Relaxed structures from a DFT study of interstitial Cu at the double Shockley stacking fault (6,2) on (0001) in SiC (P63mc); 4H polytype

They can include metastable forms, forms that only their symmetry keeps from distorting, and reference structures, such as a clean host or a free molecule. Many lattices were held, and may come from another functional. Learned potentials proposed many of the starting structures, and made any amorphous part.

A periodic cell with the fault and a point defect at one site (144 C, 1 Cu and 144 Si atoms, charge +1), relaxed in r2SCAN:
289
Lattice="9.2277 -5.3276 0 0 10.6552 0 -1.538 0.8879 30.1994" pbc="T T T"
Si 4.615 -2.664 0.009
Si 7.69 -2.665 0.009
Si 0 -0.001 0.008
Si 3.077 -0.001 0.008
Si 6.152 -0.001 0.008
Si 1.538 2.663 0.008
Si 4.615 2.663 0.008
Si 7.69 2.663 0.009
Si 0.001 5.327 0.009
Si 3.077 5.327 0.008
Si 6.152 5.327 0.009
Si 1.539 7.991 0.009
C 4.615 -2.664 1.893
C 7.691 -2.664 1.893
C 0.001 0 1.893
C 3.077 0 1.893
C 6.153 0 1.893
C 1.539 2.664 1.893
C 4.615 2.664 1.893
C 7.691 2.664 1.893
C 0.001 5.328 1.893
C 3.077 5.328 1.893
C 6.153 5.328 1.893
C 1.539 7.992 1.893
Si 7.691 -4.44 2.521
Si 3.077 -1.776 2.521
Si 6.153 -1.776 2.521
Si 1.539 0.888 2.521
Si 4.615 0.888 2.52
Si 7.691 0.888 2.521
Si 0.001 3.552 2.521
Si 3.077 3.552 2.521
Si 6.153 3.552 2.521
Si 1.539 6.216 2.521
Si 4.615 6.216 2.521
Si 0.001 8.88 2.521
C 7.69 -4.439 4.413
C 3.076 -1.775 4.413
C 6.152 -1.775 4.413
C 1.538 0.889 4.413
C 4.614 0.889 4.413
C 7.69 0.889 4.413
C 0 3.553 4.413
C 3.076 3.553 4.413
C 6.152 3.553 4.413
C 1.538 6.216 4.413
C 4.614 6.216 4.413
C 0 8.88 4.413
Si 4.614 -2.663 5.031
Si 7.69 -2.663 5.031
Si 0 0.001 5.031
Si 3.076 0.001 5.031
Si 6.152 0.001 5.031
Si 1.538 2.665 5.031
Si 4.614 2.665 5.031
Si 7.69 2.665 5.031
Si 0 5.329 5.031
Si 3.076 5.329 5.031
Si 6.152 5.328 5.031
Si 1.538 7.992 5.031
C 4.612 -2.663 6.92
C 7.688 -2.663 6.92
C -0.002 0.001 6.92
C 3.075 0.001 6.92
C 6.151 0.001 6.92
C 1.536 2.665 6.92
C 4.613 2.665 6.92
C 7.688 2.665 6.92
C -0.001 5.329 6.92
C 3.074 5.329 6.92
C 6.15 5.328 6.92
C 1.537 7.993 6.92
Si 6.15 -3.551 7.544
Si 1.537 -0.885 7.543
Si 4.613 -0.887 7.544
Si 7.69 -0.887 7.543
Si -0.002 1.777 7.543
Si 3.075 1.777 7.543
Si 6.151 1.777 7.544
Si 1.537 4.441 7.544
Si 4.611 4.44 7.543
Si 7.688 4.44 7.544
Si -0.001 7.106 7.544
Si 3.075 7.105 7.544
C 1.537 -0.883 9.438
C 4.615 -0.888 9.441
C 7.692 -0.889 9.438
C -0.001 1.777 9.44
C 3.075 1.777 9.44
C 6.152 1.775 9.441
C 1.537 4.441 9.44
C 4.609 4.439 9.439
C 7.686 4.44 9.441
C -0.001 7.107 9.441
C 3.074 7.107 9.441
C 6.149 7.103 9.441
Si 4.613 -2.663 10.06
Si 7.688 -2.665 10.054
Si 3.077 0.001 10.054
Si 6.157 -0.003 10.053
Si 1.537 2.665 10.055
Si 4.614 2.663 10.054
Si 7.689 2.665 10.06
Si 0 5.331 10.054
Si 3.074 5.33 10.054
Si 6.145 5.325 10.053
Si 1.537 7.999 10.053
Si -0.003 10.656 10.054
C 7.688 -2.669 11.948
C 3.082 0.001 11.949
C 6.166 -0.008 11.944
C 4.616 2.659 11.949
C 0.004 5.333 11.949
C 3.072 5.333 11.949
C 6.138 5.32 11.944
C 1.538 8.009 11.944
C -0.006 10.656 11.948
C 4.614 -2.663 11.955
C 1.538 2.664 11.951
C 7.69 2.664 11.955
Si 4.634 0.877 12.543
Si 1.538 6.239 12.544
Si 7.67 6.205 12.543
Si 3.08 -1.771 12.576
Si 6.154 -1.781 12.575
Si 1.538 0.885 12.559
Si 7.695 0.889 12.576
Si 6.15 3.547 12.576
Si -0.002 3.554 12.559
Si 3.078 3.554 12.559
Si 4.609 6.217 12.576
Si -0.003 8.884 12.576
C 4.7 0.838 14.438
C 1.54 0.86 14.449
C -0.022 3.565 14.449
C 3.101 3.565 14.449
C 7.608 6.166 14.437
C 1.54 6.313 14.438
C 3.086 -1.764 14.473
C 6.161 -1.79 14.472
C 7.707 0.888 14.472
C 6.147 3.538 14.472
C 4.601 6.216 14.472
C -0.007 8.891 14.472
Si -0.152 1.686 15.033
Si 3.231 1.685 15.032
Si 1.539 4.618 15.032
Si 4.634 -0.916 15.107
Si 7.684 -0.884 15.107
Si 6.186 1.773 15.107
Si 4.623 4.443 15.107
Si 7.673 4.412 15.107
Si -0.013 7.132 15.107
Si 3.093 7.132 15.107
Si 6.121 7.101 15.107
Si 1.54 9.757 15.107
Cu 1.541 2.665 15.763
C 1.541 -0.89 16.995
C 4.621 -0.893 16.994
C 7.692 -0.89 16.995
C -0.024 1.759 17.02
C 3.104 1.759 17.02
C 6.159 1.772 16.994
C 4.616 4.438 16.995
C 7.688 4.435 16.993
C 1.54 4.469 17.02
C 0.002 7.107 16.994
C 3.079 7.107 16.994
C 6.15 7.099 16.993
Si 4.617 -2.666 17.632
Si 7.678 -2.661 17.637
Si 3.082 -0.017 17.637
Si 6.155 -0.002 17.631
Si 4.631 2.666 17.637
Si 7.692 2.662 17.632
Si -0.009 5.336 17.637
Si 3.09 5.336 17.637
Si 6.154 5.325 17.63
Si 1.54 7.99 17.631
Si -0.001 10.638 17.637
Si 1.54 2.662 17.837
C 4.617 -2.666 19.515
C 7.691 -2.663 19.522
C 3.078 -0.005 19.522
C 6.153 -0.001 19.514
C 4.619 2.664 19.522
C 7.693 2.662 19.515
C 0 5.325 19.522
C 3.082 5.325 19.522
C 6.157 5.326 19.514
C 1.541 7.987 19.514
C 0.005 10.65 19.522
C 1.541 2.662 19.63
Si 7.692 -4.442 20.151
Si 6.151 -1.776 20.152
Si 1.541 0.858 20.184
Si 4.617 0.885 20.151
Si 7.688 0.888 20.152
Si -0.021 3.563 20.184
Si 3.103 3.563 20.184
Si 6.159 3.552 20.151
Si 1.541 6.214 20.151
Si 4.621 6.215 20.151
Si 0.003 8.872 20.152
Si 3.079 8.872 20.152
C 7.692 -4.441 22.031
C 6.152 -1.776 22.032
C 4.616 0.887 22.032
C 7.69 0.887 22.032
C 6.156 3.552 22.032
C 1.54 6.213 22.032
C 4.618 6.215 22.032
C 0.003 8.876 22.032
C 3.078 8.875 22.032
C 1.54 0.879 22.051
C -0.005 3.554 22.051
C 3.085 3.554 22.051
Si 6.154 -3.552 22.669
Si 4.614 -0.89 22.668
Si 7.685 -0.886 22.677
Si -0.001 1.772 22.676
Si 3.081 1.772 22.676
Si 6.153 1.776 22.668
Si 1.54 4.441 22.676
Si 4.622 4.442 22.677
Si 7.693 4.438 22.668
Si 0.001 7.101 22.668
Si 3.079 7.101 22.668
Si 1.54 9.758 22.677
C 6.153 -3.552 24.555
C 4.614 -0.889 24.555
C 7.688 -0.887 24.56
C 0.001 1.775 24.559
C 3.077 1.775 24.559
C 6.152 1.776 24.555
C 1.539 4.439 24.559
C 4.617 4.44 24.559
C 7.692 4.439 24.555
C 0 7.102 24.555
C 3.077 7.102 24.555
C 1.539 9.763 24.559
Si 6.151 -1.777 25.184
Si 1.539 0.886 25.185
Si 4.615 0.886 25.184
Si 7.69 0.888 25.184
Si 0 3.551 25.185
Si 3.078 3.551 25.185
Si 6.154 3.551 25.184
Si 1.539 6.215 25.184
Si 4.616 6.215 25.184
Si 7.69 6.214 25.184
Si 0.001 8.877 25.184
Si 3.077 8.877 25.184
C 7.69 -4.441 27.064
C 3.077 -1.777 27.065
C 6.152 -1.777 27.065
C 1.539 0.887 27.065
C 4.615 0.887 27.064
C 7.69 0.888 27.065
C 0 3.551 27.065
C 3.077 3.551 27.065
C 6.153 3.551 27.065
C 1.539 6.215 27.064
C 4.615 6.215 27.065
C 0 8.878 27.065
Si 4.615 -2.665 27.697
Si 7.69 -2.665 27.696
Si 0 -0.001 27.696
Si 3.077 -0.001 27.696
Si 6.153 -0.001 27.697
Si 1.539 2.663 27.696
Si 4.615 2.663 27.696
Si 7.691 2.663 27.697
Si 0 5.327 27.696
Si 3.077 5.327 27.696
Si 6.152 5.327 27.696
Si 1.539 7.991 27.697
C 4.615 -2.665 29.586
C 7.69 -2.665 29.585
C 0.001 -0.001 29.585
C 3.077 -0.001 29.585
C 6.152 -0.001 29.585
C 1.539 2.663 29.585
C 4.615 2.663 29.585
C 7.691 2.663 29.586
C 0.001 5.327 29.585
C 3.077 5.327 29.585
C 6.152 5.327 29.585
C 1.539 7.991 29.585

A periodic cell with the fault and a point defect at one site (144 C, 1 Cu and 144 Si atoms, charge +1), relaxed in r2SCAN:
289
Lattice="9.2277 -5.3276 0 0 10.6552 0 -1.538 0.8879 30.1994" pbc="T T T"
Si 7.682 -2.659 0.007
Si 6.185 -0.002 0.006
Si 9.214 0.029 0.007
Si 7.673 2.636 0.007
Si 4.623 2.668 0.007
Si 6.12 5.326 0.006
Si 3.092 5.356 0.007
Si 1.539 7.981 0.007
Si 4.632 7.964 0.006
Cu 1.541 0.889 0.68
C 4.621 -2.668 1.892
C 7.693 -2.665 1.895
C 3.105 -0.016 1.917
C 6.159 -0.003 1.891
C 1.539 2.695 1.916
C 4.614 2.662 1.895
C 7.686 2.66 1.892
C 0.001 5.334 1.892
C 3.078 5.334 1.892
C 6.148 5.324 1.891
C 1.539 7.993 1.895
C -0.026 10.639 1.917
Si 6.156 -1.777 2.534
Si 4.63 0.889 2.54
Si 7.691 0.888 2.535
Si -0.007 3.563 2.54
Si 3.086 3.563 2.54
Si 6.151 3.55 2.534
Si 1.54 6.218 2.534
Si 4.616 6.215 2.535
Si 7.677 6.217 2.54
Si -0.005 8.866 2.54
Si 3.084 8.866 2.541
Si 1.539 0.887 2.746
C 7.689 -4.439 4.43
C 3.078 -1.778 4.431
C 6.154 -1.776 4.423
C 4.617 0.888 4.43
C 7.692 0.888 4.423
C 0 3.553 4.43
C 3.079 3.553 4.43
C 6.153 3.551 4.423
C 1.54 6.216 4.423
C 4.616 6.215 4.423
C 0.001 8.878 4.43
C 1.539 0.888 4.541
Si 4.618 -2.666 5.059
Si 7.689 -2.663 5.061
Si 3.102 -0.014 5.092
Si 6.157 -0.002 5.058
Si 1.539 2.692 5.092
Si 4.618 2.665 5.061
Si 7.688 2.662 5.059
Si 0.001 5.331 5.059
Si 3.078 5.331 5.059
Si 6.15 5.326 5.059
Si 1.539 7.989 5.061
Si -0.023 10.641 5.092
C 4.616 -2.663 6.939
C 7.69 -2.663 6.94
C 6.154 0 6.938
C 4.614 2.665 6.94
C 7.689 2.664 6.938
C 0.001 5.33 6.939
C 3.076 5.33 6.939
C 6.151 5.327 6.939
C 1.538 7.992 6.94
C 3.083 -0.003 6.958
C 1.539 2.673 6.958
C -0.006 10.652 6.958
Si 6.152 -3.552 7.576
Si 4.621 -0.891 7.584
Si 7.692 -0.886 7.577
Si -0.003 1.779 7.583
Si 3.08 1.779 7.584
Si 6.152 1.776 7.576
Si 1.539 4.449 7.584
Si 4.613 4.442 7.577
Si 7.683 4.437 7.584
Si -0.001 7.105 7.576
Si 3.078 7.105 7.576
Si 1.538 9.765 7.584
C 6.152 -3.552 9.462
C 1.538 -0.887 9.467
C 4.617 -0.888 9.467
C 7.691 -0.887 9.463
C -0.001 1.777 9.466
C 3.076 1.777 9.467
C 6.151 1.776 9.462
C 1.538 4.444 9.467
C 4.613 4.441 9.462
C 7.687 4.439 9.467
C -0.001 7.105 9.462
C 3.076 7.105 9.462
Si 4.615 -2.664 10.092
Si 7.689 -2.662 10.092
Si -0.001 0 10.093
Si 3.077 0 10.093
Si 6.153 0.001 10.092
Si 1.538 2.666 10.093
Si 4.615 2.665 10.091
Si 7.689 2.664 10.092
Si -0.001 5.33 10.093
Si 3.076 5.33 10.092
Si 6.15 5.328 10.093
Si 1.538 7.992 10.092
C 4.614 -2.664 11.973
C 7.689 -2.663 11.973
C 0 0.001 11.973
C 3.077 0.001 11.974
C 6.153 0.001 11.973
C 1.538 2.665 11.973
C 4.615 2.665 11.972
C 7.69 2.664 11.973
C 0 5.329 11.973
C 3.077 5.329 11.973
C 6.151 5.329 11.973
C 1.538 7.992 11.973
Si 7.69 -4.439 12.6
Si 3.076 -1.776 12.6
Si 6.152 -1.775 12.6
Si 1.538 0.889 12.6
Si 4.615 0.889 12.6
Si 7.69 0.889 12.601
Si 0 3.553 12.6
Si 3.077 3.553 12.6
Si 6.152 3.553 12.601
Si 1.538 6.216 12.601
Si 4.614 6.217 12.602
Si 0 8.88 12.6
C 7.69 -4.439 14.484
C 3.076 -1.775 14.484
C 6.152 -1.775 14.483
C 1.538 0.889 14.484
C 4.614 0.889 14.484
C 7.69 0.889 14.484
C 0 3.553 14.484
C 3.076 3.553 14.483
C 6.152 3.553 14.484
C 1.538 6.216 14.484
C 4.614 6.217 14.485
C 0 8.88 14.483
Si 6.152 -3.551 15.109
Si 1.538 -0.887 15.109
Si 4.614 -0.887 15.109
Si 7.689 -0.887 15.109
Si 0 1.777 15.109
Si 3.076 1.777 15.108
Si 6.152 1.777 15.109
Si 1.538 4.44 15.109
Si 4.614 4.441 15.109
Si 7.69 4.44 15.109
Si 0 7.104 15.109
Si 3.076 7.104 15.109
C 6.152 -3.551 16.994
C 1.538 -0.888 16.994
C 4.614 -0.887 16.994
C 7.69 -0.888 16.994
C 0 1.777 16.994
C 3.076 1.777 16.994
C 6.152 1.777 16.994
C 1.538 4.44 16.994
C 4.614 4.44 16.994
C 7.69 4.44 16.994
C 0 7.104 16.994
C 3.076 7.104 16.994
Si 4.614 -2.663 17.617
Si 7.69 -2.663 17.618
Si 0 0.001 17.617
Si 3.075 0.001 17.617
Si 6.152 0.001 17.617
Si 1.538 2.664 17.617
Si 4.614 2.665 17.617
Si 7.69 2.664 17.617
Si 0 5.328 17.617
Si 3.076 5.328 17.617
Si 6.152 5.329 17.617
Si 1.538 7.992 17.617
C 4.613 -2.663 19.504
C 7.69 -2.663 19.506
C 0 0.001 19.505
C 3.075 0.001 19.504
C 6.151 0.001 19.504
C 1.537 2.665 19.505
C 4.614 2.665 19.505
C 7.689 2.665 19.504
C -0.001 5.328 19.504
C 3.076 5.329 19.504
C 6.152 5.329 19.504
C 1.537 7.992 19.505
Si 7.689 -4.439 20.126
Si 3.075 -1.774 20.124
Si 6.151 -1.775 20.125
Si 1.537 0.889 20.126
Si 4.613 0.889 20.124
Si 7.689 0.889 20.124
Si -0.001 3.553 20.126
Si 3.075 3.553 20.125
Si 6.151 3.553 20.124
Si 1.537 6.216 20.124
Si 4.614 6.217 20.124
Si -0.001 8.88 20.125
C 7.69 -4.438 22.016
C 3.075 -1.774 22.013
C 6.151 -1.775 22.014
C 1.537 0.889 22.016
C 4.613 0.889 22.013
C 7.689 0.889 22.013
C -0.001 3.553 22.016
C 3.075 3.553 22.014
C 6.151 3.554 22.013
C 1.537 6.216 22.013
C 4.614 6.217 22.013
C -0.001 8.881 22.014
Si 6.151 -3.55 22.638
Si 1.537 -0.887 22.638
Si 4.613 -0.887 22.636
Si 7.689 -0.887 22.638
Si -0.001 1.777 22.64
Si 3.076 1.777 22.638
Si 6.151 1.777 22.634
Si 1.538 4.441 22.638
Si 4.613 4.441 22.636
Si 7.689 4.441 22.638
Si -0.001 7.105 22.636
Si 3.075 7.105 22.634
C 6.151 -3.55 24.535
C 1.538 -0.888 24.535
C 4.613 -0.887 24.532
C 7.689 -0.886 24.535
C 0 1.777 24.54
C 3.076 1.777 24.535
C 6.151 1.777 24.528
C 1.538 4.441 24.535
C 4.614 4.441 24.532
C 7.689 4.439 24.535
C 0 7.104 24.532
C 3.075 7.104 24.528
Si 6.15 -1.774 25.149
Si 4.617 0.89 25.145
Si 7.687 0.891 25.145
Si 6.151 3.55 25.145
Si 0 3.555 25.15
Si 3.078 3.554 25.149
Si 1.54 6.218 25.145
Si 4.61 6.217 25.145
Si 7.687 6.215 25.15
Si 0 8.878 25.149
Si 3.077 8.877 25.145
Si 1.54 0.887 25.15
C 6.149 -1.774 27.042
C 1.544 0.885 27.048
C 4.622 0.888 27.037
C 7.686 0.894 27.037
C 6.149 3.545 27.037
C 0 3.559 27.047
C 3.08 3.554 27.042
C 1.542 6.222 27.037
C 4.606 6.216 27.037
C 7.684 6.212 27.047
C 0 8.875 27.042
C 3.08 8.872 27.037
Si 3.096 -0.012 27.64
Si 6.132 5.316 27.641
Si 0 5.351 27.64
Si 7.684 -2.66 27.657
Si 6.156 0 27.67
Si 1.544 2.667 27.657
Si 4.613 2.66 27.671
Si 7.688 2.667 27.671
Si 3.072 5.328 27.671
Si 1.541 7.995 27.671
Si 4.616 7.987 27.67
Si 0 10.648 27.657
C 3.16 -0.049 29.538
C 6.07 5.279 29.539
C 0.001 5.424 29.538
C 7.667 -2.65 29.551
C 6.167 0.001 29.572
C 1.563 2.677 29.551
C 4.609 2.65 29.572
C 7.682 2.676 29.572
C 3.062 5.329 29.573
C 1.547 8.003 29.572
C 4.621 7.978 29.572
C 0.001 10.627 29.551
Si 1.69 0.8 30.127
Si 0.001 3.726 30.127
Si 7.541 6.129 30.128

A periodic cell with the fault and a point defect at one site (144 C, 1 Cu and 144 Si atoms, charge +1), relaxed in r2SCAN:
289
Lattice="9.2277 -5.3276 0 0 10.6552 0 -1.538 0.8879 30.1994" pbc="T T T"
Si 7.689 -2.664 0.02
Si 3.077 -0.001 0.021
Si 6.153 -0.001 0.021
Si 1.538 2.664 0.021
Si 4.615 2.663 0.02
Si 7.689 2.662 0.021
Si 0 5.328 0.021
Si 3.077 5.328 0.021
Si 6.15 5.327 0.021
Si 1.538 7.99 0.02
Si 4.615 7.99 0.021
Si -0.001 10.654 0.021
C 7.69 -2.665 1.9
C 0.001 -0.001 1.901
C 3.077 -0.001 1.901
C 6.153 -0.001 1.901
C 1.539 2.663 1.901
C 4.615 2.663 1.9
C 7.691 2.662 1.901
C 0.001 5.327 1.901
C 3.077 5.327 1.901
C 6.152 5.327 1.901
C 1.539 7.99 1.9
C 4.615 7.99 1.901
Si 7.69 -4.441 2.533
Si 3.077 -1.777 2.533
Si 6.153 -1.777 2.533
Si 1.539 0.887 2.533
Si 4.615 0.887 2.533
Si 7.691 0.887 2.534
Si 0.001 3.551 2.533
Si 3.077 3.551 2.533
Si 6.153 3.551 2.533
Si 1.539 6.214 2.533
Si 4.615 6.214 2.534
Si 0.001 8.878 2.533
C 7.691 -4.441 4.421
C 3.077 -1.777 4.421
C 6.153 -1.777 4.421
C 1.539 0.887 4.421
C 4.615 0.887 4.421
C 7.691 0.887 4.422
C 0.001 3.551 4.421
C 3.077 3.551 4.421
C 6.153 3.551 4.421
C 1.539 6.214 4.421
C 4.615 6.215 4.422
C 0.001 8.878 4.421
Si 4.615 -2.665 5.045
Si 7.691 -2.665 5.044
Si 0.001 -0.001 5.044
Si 3.077 -0.001 5.044
Si 6.153 -0.001 5.045
Si 1.539 2.663 5.044
Si 4.615 2.663 5.044
Si 7.691 2.663 5.045
Si 0.001 5.327 5.045
Si 3.077 5.327 5.045
Si 6.153 5.327 5.045
Si 1.539 7.99 5.044
C 4.614 -2.664 6.929
C 7.69 -2.664 6.928
C 0 -0.001 6.928
C 3.076 0 6.928
C 6.152 0 6.929
C 1.538 2.663 6.928
C 4.614 2.663 6.929
C 7.69 2.663 6.929
C 0 5.327 6.929
C 3.076 5.327 6.929
C 6.152 5.327 6.929
C 1.538 7.991 6.929
Si 6.152 -3.552 7.557
Si 1.539 -0.888 7.556
Si 4.614 -0.888 7.557
Si 7.69 -0.888 7.557
Si 0.001 1.775 7.556
Si 3.076 1.775 7.556
Si 6.152 1.775 7.557
Si 1.538 4.439 7.557
Si 4.614 4.439 7.557
Si 7.69 4.439 7.557
Si 0.001 7.103 7.557
Si 3.076 7.103 7.557
C 6.152 -3.552 9.449
C 1.538 -0.888 9.449
C 4.614 -0.888 9.449
C 7.69 -0.888 9.449
C 0 1.776 9.448
C 3.076 1.775 9.449
C 6.152 1.776 9.449
C 1.538 4.439 9.449
C 4.614 4.439 9.449
C 7.69 4.44 9.449
C 0 7.103 9.449
C 3.076 7.103 9.449
Si 4.614 -2.664 10.068
Si 7.691 -2.664 10.067
Si 0.001 0 10.067
Si 3.077 0 10.068
Si 6.153 0 10.068
Si 1.538 2.663 10.067
Si 4.614 2.663 10.068
Si 7.69 2.664 10.068
Si 0 5.327 10.068
Si 3.076 5.327 10.068
Si 6.152 5.327 10.068
Si 1.539 7.991 10.068
C 4.615 -2.664 11.957
C 7.691 -2.664 11.956
C 0.001 0.001 11.956
C 3.077 0 11.958
C 6.153 0 11.957
C 1.538 2.663 11.956
C 4.614 2.663 11.957
C 7.69 2.664 11.958
C 0.001 5.328 11.958
C 3.076 5.327 11.958
C 6.152 5.327 11.958
C 1.539 7.992 11.957
Si 7.691 -4.44 12.576
Si 3.077 -1.777 12.577
Si 6.154 -1.777 12.575
Si 1.539 0.888 12.576
Si 4.615 0.887 12.577
Si 7.69 0.889 12.577
Si 0.001 3.552 12.576
Si 3.075 3.551 12.575
Si 6.152 3.551 12.577
Si 1.539 6.216 12.577
Si 4.614 6.215 12.577
Si 0.001 8.881 12.575
C 7.691 -4.44 14.468
C 3.079 -1.777 14.469
C 6.157 -1.778 14.466
C 1.539 0.888 14.468
C 4.617 0.886 14.469
C 7.692 0.89 14.47
C 3.074 3.549 14.466
C 0.001 3.552 14.468
C 6.151 3.551 14.47
C 1.539 6.218 14.469
C 4.613 6.214 14.469
C 0.001 8.883 14.466
Si 1.541 -0.888 15.084
Si 4.621 -0.892 15.082
Si 7.692 -0.886 15.084
Si 0.001 1.776 15.086
Si 3.078 1.774 15.084
Si 6.153 1.776 15.09
Si 1.538 4.441 15.084
Si 4.609 4.436 15.083
Si 7.689 4.439 15.084
Si 0.001 7.11 15.083
Si 3.077 7.103 15.09
Si 6.152 7.102 15.084
C 1.545 -0.887 16.979
C 4.63 -0.896 16.974
C 7.695 -0.883 16.979
C 0.001 1.776 16.981
C 3.079 1.77 16.979
C 6.153 1.776 16.986
C 1.535 4.444 16.979
C 4.601 4.431 16.974
C 7.685 4.441 16.979
C 0.001 7.121 16.974
C 3.077 7.103 16.986
C 6.151 7.098 16.979
Si 7.688 -2.662 17.589
Si 3.097 -0.012 17.572
Si 6.158 0.001 17.605
Si 1.541 2.665 17.589
Si 4.613 2.659 17.605
Si 7.687 2.669 17.604
Si 3.071 5.328 17.604
Si 6.133 5.316 17.572
Si 0.001 5.351 17.572
Si 1.542 7.996 17.605
Si 4.617 7.986 17.605
Si 0.001 10.653 17.589
C 7.666 -2.65 19.478
C 3.161 -0.049 19.466
C 6.168 0.001 19.501
C 1.561 2.678 19.478
C 4.607 2.651 19.501
C 7.682 2.678 19.501
C 3.061 5.329 19.501
C 6.068 5.279 19.466
C 0 5.427 19.466
C 1.546 8.005 19.501
C 4.621 7.978 19.501
C 0 10.629 19.478
Si 6.144 -1.771 20.135
Si 1.693 0.799 20.06
Si 4.648 0.886 20.135
Si 7.675 0.919 20.135
Si 6.133 3.525 20.135
Si 3.083 3.556 20.135
Si -0.001 3.732 20.059
Si 7.536 6.128 20.06
Si 1.553 6.246 20.135
Si 4.581 6.214 20.134
Si 0 8.871 20.135
Si 3.095 8.852 20.135
Cu 0.002 1.778 20.79
C 3.081 -1.779 22.02
C 6.153 -1.776 22.023
C 1.565 0.873 22.045
C 4.619 0.885 22.02
C 7.689 0.895 22.02
C 6.146 3.549 22.02
C -0.001 3.583 22.045
C 3.074 3.551 22.023
C 1.538 6.223 22.02
C 4.608 6.213 22.02
C 7.663 6.201 22.045
C -0.001 8.882 22.023
Si 4.615 -0.889 22.662
Si 7.681 -0.876 22.668
Si 3.09 1.778 22.668
Si 6.151 1.776 22.663
Si 4.611 4.439 22.662
Si 7.683 4.427 22.668
Si 1.546 4.452 22.668
Si 0 7.106 22.662
Si 3.075 7.104 22.663
Si 6.137 7.106 22.668
Si 1.543 9.754 22.668
Si -0.001 1.776 22.867
C 6.149 -3.551 24.558
C 4.613 -0.888 24.551
C 7.688 -0.886 24.558
C 3.077 1.777 24.558
C 6.151 1.776 24.551
C 1.538 4.441 24.558
C 4.613 4.44 24.551
C 7.689 4.438 24.558
C -0.001 7.104 24.551
C 3.075 7.104 24.551
C 1.538 9.766 24.558
C 0 1.776 24.664
Si 3.078 -1.778 25.186
Si 6.149 -1.774 25.189
Si 1.561 0.874 25.219
Si 4.617 0.887 25.186
Si 7.689 0.892 25.186
Si 6.149 3.55 25.186
Si -0.001 3.58 25.218
Si 3.078 3.553 25.189
Si 1.538 6.219 25.186
Si 4.61 6.214 25.186
Si 7.665 6.202 25.219
Si -0.001 8.877 25.189
C 3.078 -1.777 27.066
C 6.152 -1.776 27.068
C 1.544 0.884 27.085
C 4.615 0.886 27.066
C 7.69 0.89 27.066
C 0 3.559 27.085
C 3.076 3.551 27.068
C 6.15 3.551 27.066
C 1.538 6.217 27.066
C 4.612 6.214 27.066
C 7.683 6.211 27.085
C 0 8.879 27.068
Si 7.687 -2.662 27.711
Si 3.082 -0.004 27.712
Si 6.153 0 27.704
Si 1.541 2.665 27.711
Si 4.614 2.662 27.704
Si 7.689 2.664 27.704
Si 0 5.335 27.712
Si 3.075 5.328 27.704
Si 6.145 5.323 27.712
Si 1.539 7.992 27.704
Si 4.614 7.99 27.704
Si 0 10.652 27.711
C 7.689 -2.664 29.594
C 3.079 -0.002 29.595
C 6.153 -0.001 29.59
C 1.538 2.663 29.594
C 4.614 2.662 29.59
C 7.689 2.664 29.59
C 0 5.33 29.595
C 3.075 5.327 29.59
C 6.149 5.325 29.595
C 1.539 7.991 29.59
C 4.614 7.99 29.59
C 0 10.654 29.594
